Relaxed structures from a DFT study of the Frank partial of interstitial type in AlSb (F-43m)

They can include metastable forms and reference structures, such as a clean host or a free molecule. Learned potentials proposed many of the starting structures, and made any amorphous part.

A clean dipole's atoms and cell (156 Al and 156 Sb atoms), relaxed in r2SCAN:
312
Lattice="22.7801 -23.219 0.0898 22.6677 23.219 -0.1888 0 0 8.7394" pbc="T T T"
Sb 26.543 6.708 -0.051
Al 29.079 7.672 -0.078
Sb 21.441 10.28 -0.085
Sb 29.097 10.388 -0.113
Al 23.988 11.142 -0.101
Al 16.431 11.538 -0.07
Sb 16.438 14.204 -0.11
Sb 13.859 -11.791 0.047
Sb 28.962 -11.341 0.025
Sb 21.41 -11.173 0.039
Al 31.554 -10.727 0.032
Al 23.933 -10.265 0.033
Sb 8.931 -8.941 0.038
Sb 23.955 3.127 0.012
Sb 16.097 3.236 0.041
Sb 31.782 3.152 0.002
Al 26.542 4.007 0.007
Al 18.706 4.071 0.009
Sb 18.8 6.791 -0.031
Al 21.383 7.593 -0.044
Sb 11.219 7.882 -0.04
Al 13.841 8.266 -0.021
Sb 13.838 10.971 -0.033
Al 16.315 -10.625 0.052
Sb 31.54 -8.043 0.052
Sb 16.367 -7.936 0.084
Al 11.385 -7.778 0.065
Sb 23.95 -7.587 0.055
Al 34.135 -7.46 0.086
Al 18.83 -6.799 0.067
Al 26.51 -6.754 0.053
Sb 11.498 -5.128 0.085
Sb 34.127 -4.749 0.147
Sb 18.837 -4.085 0.086
Sb 26.548 -4.059 0.074
Al 29.135 -3.258 0.089
Al 21.379 -3.135 0.074
Sb 21.363 -0.436 0.082
Al 16.176 0.447 0.132
Al 23.942 0.434 0.083
Al 11.23 5.236 0.066
Al 13.791 -3.607 0.197
Sb 29.134 -0.523 0.162
Al 31.722 0.317 0.281
Sb 13.767 -0.831 0.404
Al 35.743 1.596 1.472
Sb 10.039 -1.778 1.556
Sb 7.389 1.403 1.707
Al 38.375 -1.264 1.899
Sb 38.342 1.328 1.858
Al 43.043 2.243 1.939
Al 4.901 2.27 1.933
Al 22.859 21.883 1.928
Sb 40.814 -2.201 1.967
Al 7.491 -1.187 2.038
Sb 12.178 3.697 2.047
Sb 35.477 4.177 2.002
Al 37.863 5.428 1.984
Al 32.763 8.165 2.033
Sb 32.827 10.858 2.045
Sb 27.821 13.917 2.032
Al 22.775 14.725 2.039
Al 30.277 15.023 2.025
Sb 22.787 17.389 1.993
Al 25.285 18.301 1.993
Sb 22.826 -21.904 2.143
Sb 38.008 -5.39 2.11
Al 40.611 -4.822 2.08
Sb 2.673 -2.247 2.149
Sb 4.825 4.912 2.062
Al 7.356 5.653 2.051
Sb 22.677 6.699 2.145
Sb 30.391 6.813 2.111
Al 25.24 7.58 2.13
Al 17.569 7.801 2.15
Al 9.995 8.86 2.132
Sb 25.274 10.27 2.087
Sb 17.625 10.5 2.117
Al 20.2 11.221 2.098
Al 27.795 11.229 2.069
Sb 20.24 13.889 2.054
Al 15.208 15.183 2.074
Sb 20.239 -18.321 2.174
Al 22.707 -17.379 2.176
Sb 15.153 -15.151 2.199
Sb 30.179 -14.929 2.172
Sb 22.67 -14.719 2.198
Al 17.617 -14.056 2.208
Al 25.177 -13.833 2.191
Sb 32.774 -11.701 2.229
Sb 17.629 -11.386 2.235
Sb 25.184 -11.169 2.216
Al 27.738 -10.383 2.212
Al 20.114 -10.335 2.225
Sb 27.753 -7.705 2.236
Sb 20.131 -7.645 2.249
Al 30.338 -7.003 2.242
Al 22.663 -6.706 2.242
Sb 7.622 -5.543 2.168
Al 10.043 -4.379 2.159
Sb 27.869 3.122 2.2
Sb 20.034 3.162 2.199
Al 22.632 4.009 2.193
Al 30.44 4.056 2.177
Al 14.767 4.355 2.165
Sb 14.988 7.105 2.16
Al 12.608 12.015 2.155
Al 12.569 -11.09 2.259
Sb 35.366 -8.506 2.261
Sb 12.65 -8.408 2.295
Al 15.068 -7.161 2.277
Sb 15.113 -4.457 2.332
Sb 30.363 -4.288 2.267
Sb 22.683 -4.015 2.258
Al 17.538 -3.221 2.281
Al 25.253 -3.151 2.259
Sb 17.502 -0.476 2.299
Sb 25.256 -0.455 2.278
Al 27.835 0.41 2.323
Al 20.058 0.457 2.27
Al 32.96 -3.618 2.356
Sb 32.907 -0.852 2.522
Al 12.141 -0.25 2.575
Al 35.175 0.143 3.648
Al 8.327 2.17 4.026
Sb 36.986 -1.819 4.083
Sb 3.737 1.337 4.144
Sb 41.904 1.316 4.117
Al 39.447 2.212 4.06
Al 11.19 5.123 4.093
Sb 21.649 20.968 4.094
Al 41.974 -1.318 4.16
Al 34.071 4.72 4.211
Sb 8.568 4.762 4.23
Sb 39.213 4.815 4.172
Sb 34.073 7.424 4.206
Al 36.486 8.709 4.207
Al 31.527 11.626 4.228
Sb 24.031 13.827 4.226
Al 19.012 14.829 4.234
Al 26.545 14.76 4.217
Sb 26.556 17.431 4.175
Sb 19.039 17.471 4.182
Al 21.559 18.306 4.168
Al 24.042 -20.967 4.284
Al 26.406 -17.398 4.345
Al 36.767 -4.424 4.292
Sb 6.482 -2.116 4.323
Al 3.931 -1.306 4.298
Sb 16.073 3.216 4.339
Sb 26.546 6.711 4.319
Sb 18.798 6.784 4.336
Al 21.383 7.591 4.326
Al 29.081 7.679 4.292
Sb 11.207 7.794 4.282
Al 13.821 8.247 4.33
Sb 21.445 10.281 4.285
Sb 29.1 10.398 4.256
Sb 13.822 10.954 4.339
Al 23.993 11.147 4.269
Al 16.417 11.525 4.297
Sb 16.428 14.193 4.26
Sb 23.927 -18.299 4.351
Al 19.007 -17.449 4.36
Sb 18.935 -14.81 4.389
Sb 26.409 -14.749 4.367
Al 28.954 -13.993 4.355
Al 21.418 -13.837 4.384
Sb 13.893 -11.84 4.416
Sb 28.963 -11.338 4.393
Sb 21.407 -11.169 4.408
Al 31.553 -10.715 4.417
Al 16.322 -10.619 4.429
Al 23.931 -10.264 4.403
Sb 8.927 -8.905 4.407
Sb 31.541 -8.034 4.429
Al 11.311 -7.58 4.438
Sb 23.949 -7.586 4.424
Al 18.834 -6.798 4.44
Al 26.509 -6.754 4.424
Al 6.359 -4.769 4.363
Sb 26.547 -4.059 4.443
Al 21.382 -3.134 4.448
Sb 10.319 0.545 4.361
Sb 23.958 3.128 4.385
Sb 31.782 3.149 4.371
Al 26.545 4.009 4.378
Al 18.689 4.061 4.369
Sb 16.368 -7.922 4.468
Al 34.138 -7.456 4.456
Sb 11.329 -4.856 4.453
Sb 34.131 -4.746 4.516
Sb 18.841 -4.084 4.464
Al 13.795 -3.668 4.511
Al 29.134 -3.259 4.456
Sb 29.131 -0.524 4.531
Sb 21.367 -0.434 4.458
Al 16.163 0.413 4.48
Al 23.945 0.435 4.456
Sb 13.779 -0.97 4.603
Al 31.719 0.316 4.648
Al 35.722 1.593 5.832
Sb 38.32 1.325 6.241
Al 38.372 -1.267 6.277
Sb 7.129 1.407 6.264
Al 43.081 2.244 6.284
Al 25.284 18.303 6.342
Al 22.853 21.891 6.256
Sb 2.659 -2.245 6.44
Sb 40.813 -2.202 6.353
Al 4.696 2.286 6.408
Sb 35.473 4.175 6.376
Sb 4.822 4.924 6.445
Al 37.86 5.427 6.367
Al 7.363 5.671 6.415
Al 32.764 8.165 6.397
Sb 32.828 10.858 6.406
Al 27.797 11.232 6.439
Sb 20.239 13.887 6.421
Sb 27.826 13.921 6.409
Al 22.774 14.722 6.404
Al 30.283 15.031 6.407
Al 15.205 15.181 6.443
Sb 22.788 17.387 6.353
Sb 22.878 -21.892 6.476
Sb 20.242 -18.322 6.539
Al 22.709 -17.382 6.535
Sb 30.168 -14.918 6.541
Sb 38.005 -5.391 6.48
Al 40.608 -4.824 6.454
Al 30.442 4.056 6.546
Sb 12.263 4.311 6.47
Al 14.959 4.326 6.55
Sb 22.677 6.699 6.515
Sb 30.392 6.812 6.479
Sb 14.982 7.107 6.527
Al 25.24 7.581 6.499
Al 17.575 7.801 6.517
Al 10.001 8.799 6.478
Sb 25.275 10.271 6.457
Sb 17.621 10.499 6.485
Al 20.199 11.219 6.465
Al 12.605 12.011 6.525
Sb 15.15 -15.152 6.586
Sb 22.673 -14.721 6.561
Al 17.617 -14.061 6.578
Al 25.181 -13.837 6.557
Sb 32.779 -11.743 6.588
Sb 17.632 -11.393 6.607
Sb 25.183 -11.172 6.583
Al 12.57 -11.09 6.579
Al 27.737 -10.385 6.582
Al 20.115 -10.336 6.598
Sb 35.362 -8.51 6.63
Sb 12.652 -8.406 6.577
Sb 27.754 -7.706 6.606
Sb 20.133 -7.646 6.621
Al 30.336 -6.996 6.614
Al 22.665 -6.706 6.613
Sb 7.633 -5.531 6.578
Sb 30.363 -4.282 6.638
Sb 22.686 -4.016 6.629
Al 17.521 -3.215 6.647
Al 25.255 -3.151 6.63
Al 7.529 -1.15 6.579
Sb 25.259 -0.455 6.649
Al 20.041 0.457 6.638
Sb 27.871 3.122 6.57
Sb 20.023 3.163 6.565
Al 22.626 4.008 6.56
Al 15.056 -7.13 6.657
Al 10.05 -4.355 6.741
Sb 15.077 -4.411 6.719
Al 32.962 -3.617 6.725
Sb 17.475 -0.471 6.673
Al 27.837 0.41 6.693
Sb 32.91 -0.848 6.89
Al 12.427 -0.477 6.898
Sb 11.071 1.786 6.857
Sb 10.047 -1.738 7.365
Al 35.172 0.142 8.037
Al 8.641 2.246 8.213
Al 39.477 2.204 8.419
Sb 36.976 -1.824 8.456
Al 42.015 -1.32 8.53
Sb 41.942 1.315 8.469
Sb 39.226 4.804 8.539
Sb 26.503 17.41 8.543
Al 21.578 18.312 8.536
Sb 21.703 20.975 8.464
Sb 3.601 1.328 8.593
Al 34.069 4.727 8.582
Sb 8.61 4.826 8.591
Sb 34.071 7.435 8.576
Al 36.471 8.745 8.577
Al 31.526 11.602 8.597
Sb 24.017 13.818 8.596
Al 26.525 14.747 8.586
Al 19.022 14.836 8.603
Sb 19.054 17.478 8.55
Al 23.947 -20.948 8.698
Sb 23.91 -18.284 8.724
Al 19.015 -17.449 8.729
Al 26.395 -17.389 8.718
Sb 26.404 -14.743 8.743
Al 28.953 -13.996 8.736
Al 6.286 -4.788 8.732
Al 36.763 -4.43 8.663
Sb 6.229 -2.147 8.667
Al 3.745 -1.31 8.656
Sb 18.939 -14.809 8.759
Al 21.423 -13.841 8.752

A clean dipole's atoms and cell (156 Al and 156 Sb atoms), relaxed in r2SCAN:
312
Lattice="22.7314 -23.2663 0.0043 22.6049 23.2663 -0.1338 0 0 8.7394" pbc="T T T"
Al 28.971 7.672 -0.074
Sb 21.357 10.302 -0.061
Sb 28.992 10.386 -0.106
Al 23.901 11.165 -0.084
Sb 16.386 14.262 -0.07
Al 28.87 -13.983 -0.027
Sb 28.871 -11.326 0.001
Sb 21.35 -11.208 -0.014
Al 16.265 -10.68 -0.009
Al 31.444 -10.659 0.038
Al 23.863 -10.282 -0.007
Sb 16.306 -7.988 0.019
Sb 31.44 -7.986 0.039
Al 11.352 -7.884 -0.001
Sb 23.87 -7.6 0.015
Al 18.756 -6.826 0.014
Al 26.42 -6.743 0.025
Sb 11.478 -5.249 0.004
Sb 18.746 -4.107 0.036
Sb 26.452 -4.048 0.048
Al 21.278 -3.142 0.038
Sb 23.835 3.132 0.017
Sb 31.679 3.16 -0.003
Al 26.426 4.013 0.008
Al 18.578 4.077 0.025
Sb 26.434 6.714 -0.042
Sb 18.703 6.807 -0.005
Al 21.286 7.61 -0.026
Al 13.771 8.337 0.02
Sb 13.779 11.043 0.015
Al 16.373 11.596 -0.035
Al 34.041 -7.425 0.055
Sb 34.04 -4.717 0.12
Al 13.764 -3.743 0.077
Al 29.035 -3.233 0.068
Sb 13.712 -1.01 0.095
Sb 21.222 -0.438 0.051
Al 16.05 0.395 0.059
Al 23.81 0.437 0.065
Sb 15.963 3.224 0.053
Al 11.026 5.412 0.055
Sb 11.14 8.033 0.08
Sb 29.027 -0.502 0.15
Al 31.62 0.332 0.271
Sb 10.009 -1.847 1.416
Al 35.693 1.596 1.445
Sb 38.296 1.332 1.826
Sb 7.569 1.416 1.839
Sb 40.747 -2.192 1.926
Al 38.307 -1.259 1.858
Al 43.073 2.243 1.898
Sb 22.944 -21.935 2.041
Al 40.527 -4.812 2.034
Al 7.5 -1.187 1.987
Al 5.062 2.265 1.986
Sb 35.39 4.167 1.994
Al 37.781 5.411 1.969
Al 32.662 8.15 2.03
Sb 32.724 10.84 2.045
Sb 27.73 13.928 2.045
Al 30.185 15.025 2.024
Sb 22.739 17.431 2.023
Al 25.235 18.347 2.014
Al 22.846 21.941 1.972
Sb 20.225 -18.374 2.102
Al 22.685 -17.424 2.11
Sb 15.119 -15.217 2.133
Sb 22.625 -14.761 2.143
Al 17.58 -14.116 2.143
Al 25.124 -13.863 2.148
Sb 7.606 -5.585 2.114
Sb 37.922 -5.373 2.07
Al 10.034 -4.445 2.057
Sb 2.712 -2.245 2.127
Sb 4.819 4.91 2.098
Al 7.319 5.717 2.104
Sb 30.283 6.813 2.113
Al 25.135 7.591 2.14
Sb 25.178 10.283 2.102
Al 27.698 11.239 2.077
Al 20.131 11.26 2.123
Sb 20.178 13.93 2.084
Al 22.711 14.764 2.063
Al 15.163 15.249 2.115
Sb 30.083 -14.913 2.159
Sb 32.668 -11.639 2.227
Sb 17.583 -11.447 2.168
Al 12.533 -11.17 2.198
Sb 25.111 -11.192 2.176
Al 20.055 -10.369 2.171
Al 27.65 -10.371 2.186
Sb 12.614 -8.493 2.232
Sb 35.271 -8.474 2.227
Sb 20.061 -7.675 2.193
Sb 27.663 -7.691 2.209
Al 15.016 -7.215 2.216
Al 30.237 -6.958 2.225
Al 22.584 -6.717 2.2
Sb 30.268 -4.249 2.248
Sb 22.591 -4.022 2.218
Al 17.44 -3.247 2.231
Al 25.154 -3.144 2.232
Al 12.133 -0.287 2.157
Al 19.909 0.45 2.247
Sb 27.757 3.133 2.199
Sb 19.904 3.164 2.212
Al 22.509 4.014 2.2
Al 30.334 4.06 2.174
Al 14.8 4.405 2.239
Sb 22.572 6.708 2.161
Sb 14.91 7.172 2.202
Al 17.499 7.848 2.178
Sb 17.556 10.548 2.151
Al 12.555 12.096 2.206
Sb 15.038 -4.51 2.272
Al 32.87 -3.587 2.332
Sb 17.342 -0.493 2.263
Sb 25.14 -0.447 2.257
Al 27.72 0.422 2.31
Sb 12.119 4.293 2.271
Al 9.92 8.976 2.256
Sb 32.821 -0.823 2.514
Al 35.106 0.148 3.638
Sb 11.572 1.876 3.624
Sb 36.92 -1.812 4.045
Al 8.893 2.171 3.994
Al 39.439 2.21 4.017
Al 41.91 -1.31 4.119
Sb 41.909 1.325 4.075
Sb 21.63 21.022 4.133
Al 24.121 -21.012 4.224
Sb 3.878 1.339 4.18
Al 33.98 4.706 4.205
Sb 39.137 4.806 4.154
Sb 33.972 7.407 4.202
Al 36.389 8.681 4.198
Al 31.424 11.613 4.227
Sb 23.954 13.852 4.248
Al 26.464 14.785 4.231
Sb 19.001 17.526 4.219
Sb 26.491 17.459 4.194
Al 21.521 18.36 4.199
Sb 23.896 -18.346 4.287
Al 18.991 -17.502 4.288
Al 26.366 -17.438 4.293
Sb 18.899 -14.862 4.326
Sb 26.346 -14.782 4.331
Al 28.87 -13.979 4.343
Al 21.373 -13.875 4.328
Al 6.361 -4.801 4.317
Al 36.681 -4.412 4.255
Sb 6.52 -2.149 4.279
Al 3.981 -1.312 4.272
Sb 8.486 4.78 4.281
Sb 26.437 6.718 4.327
Al 21.284 7.609 4.344
Al 28.974 7.681 4.295
Sb 21.359 10.302 4.309
Sb 28.995 10.398 4.263
Al 23.906 11.169 4.285
Al 16.369 11.593 4.335
Sb 16.381 14.259 4.3
Al 18.964 14.885 4.266
Sb 13.856 -11.919 4.353
Sb 28.871 -11.323 4.37
Sb 21.345 -11.203 4.355
Al 16.28 -10.691 4.361
Al 31.445 -10.657 4.407
Al 23.86 -10.281 4.362
Sb 8.881 -8.968 4.353
Sb 16.326 -7.998 4.39
Sb 31.442 -7.984 4.409
Al 11.265 -7.665 4.364
Sb 23.867 -7.598 4.384
Al 34.042 -7.424 4.425
Al 18.769 -6.831 4.384
Al 26.418 -6.744 4.395
Sb 11.277 -4.946 4.366
Sb 18.764 -4.111 4.405
Sb 26.449 -4.048 4.417
Al 13.7 -3.72 4.445
Al 29.032 -3.234 4.438
Al 21.292 -3.143 4.407
Sb 13.496 -1.026 4.438
Sb 21.25 -0.44 4.422
Al 15.926 0.371 4.426
Al 23.828 0.439 4.436
Sb 23.84 3.134 4.387
Sb 15.94 3.212 4.419
Sb 31.678 3.156 4.367
Al 26.43 4.017 4.378
Al 18.566 4.066 4.393
Al 11.027 5.396 4.43
Sb 18.698 6.801 4.364
Al 13.769 8.333 4.39
Sb 13.775 11.039 4.385
Sb 34.042 -4.715 4.49
Sb 29.023 -0.503 4.519
Sb 11.138 8.02 4.453
Al 31.617 0.33 4.64
Al 35.696 1.595 5.82
Al 38.309 -1.259 6.238
Sb 38.3 1.333 6.196
Sb 7.587 1.404 6.221
Sb 40.75 -2.192 6.314
Al 43.069 2.244 6.264
Al 22.838 21.941 6.294
Sb 22.94 -21.935 6.407
Sb 37.922 -5.373 6.442
Al 40.527 -4.812 6.408
Sb 2.702 -2.246 6.416
Al 5.073 2.254 6.354
Sb 35.39 4.167 6.368
Al 37.782 5.409 6.351
Al 32.662 8.151 6.393
Sb 32.724 10.842 6.403
Al 27.697 11.236 6.448
Sb 27.727 13.924 6.422
Al 22.711 14.765 6.428
Al 30.182 15.017 6.412
Sb 22.739 17.431 6.383
Al 25.235 18.347 6.367
Sb 20.224 -18.373 6.467
Al 22.684 -17.424 6.47
Sb 15.119 -15.219 6.522
Sb 30.082 -14.912 6.525
Sb 22.624 -14.76 6.508
Al 17.58 -14.117 6.516
Al 25.123 -13.861 6.517
Sb 17.584 -11.448 6.547
Al 12.532 -11.165 6.51
Sb 25.111 -11.19 6.544
Al 20.055 -10.37 6.546
Sb 12.612 -8.486 6.501
Sb 7.599 -5.595 6.534
Al 7.54 -1.184 6.549
Al 30.334 4.061 6.543
Sb 4.823 4.901 6.468
Al 7.319 5.718 6.467
Sb 22.571 6.708 6.53
Sb 30.284 6.814 6.481
Al 25.134 7.59 6.509
Al 17.5 7.849 6.548
Sb 25.176 10.281 6.472
Sb 17.556 10.548 6.52
Al 20.131 11.261 6.491
Sb 20.178 13.931 6.451
Al 15.163 15.249 6.486
Sb 32.667 -11.637 6.595
Al 27.65 -10.371 6.556
Sb 35.271 -8.474 6.597
Sb 20.062 -7.675 6.57
Sb 27.663 -7.691 6.578
Al 15.014 -7.212 6.569
Al 30.237 -6.958 6.595
Al 22.584 -6.717 6.573
Sb 15.037 -4.506 6.605
Sb 30.268 -4.25 6.617
Sb 22.592 -4.023 6.594
Al 17.441 -3.247 6.584
Al 25.155 -3.144 6.605
Sb 17.338 -0.494 6.587
Sb 25.142 -0.447 6.633
Al 19.906 0.45 6.59
Sb 27.758 3.133 6.57
Sb 19.902 3.163 6.578
Al 22.508 4.014 6.567
Al 14.812 4.405 6.611
Sb 14.912 7.173 6.572
Al 9.919 8.98 6.623
Al 12.555 12.097 6.576
Al 10.031 -4.48 6.672
Al 32.869 -3.588 6.702
Al 12.186 -0.337 6.711
Al 27.722 0.422 6.682
Sb 12.133 4.289 6.652
Sb 32.814 -0.824 6.882
Sb 10.019 -1.883 7.255
Al 35.097 0.148 8.005
Sb 11.57 1.894 8.037
Sb 36.907 -1.811 8.414
Sb 41.921 1.319 8.447
Al 8.897 2.198 8.369
Al 39.448 2.197 8.389
Al 41.956 -1.316 8.491
Sb 3.854 1.361 8.548
Sb 39.148 4.792 8.524
Sb 21.691 21.026 8.507
Al 24.106 -20.992 8.591
Al 36.678 -4.413 8.625
Sb 6.226 -2.154 8.631
Al 3.768 -1.285 8.635
Al 33.979 4.715 8.574
Sb 8.484 4.801 8.649
Sb 33.97 7.421 8.572
Al 36.374 8.725 8.567
Al 31.423 11.583 8.597
Sb 23.939 13.845 8.618
Al 26.445 14.772 8.601
Al 18.971 14.889 8.636
Sb 26.439 17.439 8.564
Sb 19.013 17.531 8.589
Al 21.539 18.363 8.569
Sb 23.885 -18.332 8.656
Al 18.997 -17.504 8.659
Al 26.362 -17.439 8.659
Sb 18.903 -14.865 8.696
Sb 26.345 -14.782 8.699
Al 21.377 -13.879 8.698
Sb 13.818 -11.86 8.721
Sb 8.89 -9.011 8.723
Al 6.281 -4.804 8.687
